Mg2AsH (P4/mmm)

The formula and the starting structure were drawn at random, so another structure may well be more stable.

The geometry is from PBEsol (our DFT code, 420 eV cutoff) under symmetry constraints. Values from the machine-learned potential PET-OMAD-S, r2SCAN (our DFT code) and PW91 (VASP) follow a separate relaxation.

Computing times, on virtual CPUs of a shared Intel Xeon (Granite Rapids) server
Method | k-points | One run
PBEsol (our DFT code) | 9×9×10 | 8 s on 1 CPU
PW91 (VASP) | 9×9×10 | not given
r2SCAN (our DFT code) | 9×9×10 | 19 s on 1 CPU
PET-OMAD-S | n/a | under 1 s on 1 CPU
One run is the wall time to compute the 4-atom cell from scratch, at fixed geometry with those k-points, plus any analysis of its bands, orbitals and charges, which differs between methods.

The density of states is a broadened average over interpolated bands, and can be 20% or more from the value at the Fermi level itself.

The crystal is tetragonal (P4/mmm). Its primitive cell in POSCAR format:
Mg2AsH
1.0
4.2177 0 0
0 4.2177 0
0 0 3.6174
H Mg As
1 2 1
Direct
0 0 0
0.5 0 0
0 0.5 0
0.5 0.5 0.5

Property | PBEsol | PET-OMAD-S | r2SCAN | PW91
Formation energy (eV/atom) | −0.399 | −0.421 | −0.496 | −0.410
Volume per atom (Å³) | 16.09 | 16.03 | 16.10 | 16.46
Bulk modulus (GPa) | 62 | 57 | 65 | 59
Density of states at E_F (states/eV per atom) | 0.09 | n/a | 0.03 | 0.08
Shear modulus (GPa) | 41 | 35 | 45 | 39
Debye temperature from elasticity (K) | 465 | 431 | 490 | 456
Highest phonon at Γ (cm⁻¹) | 861 | 885 | 883 | n/a

It has no band gap in PBEsol, and the states at the Fermi level are mainly As p.

At 0 K, PBEsol finds no imaginary vibration at the zone centre.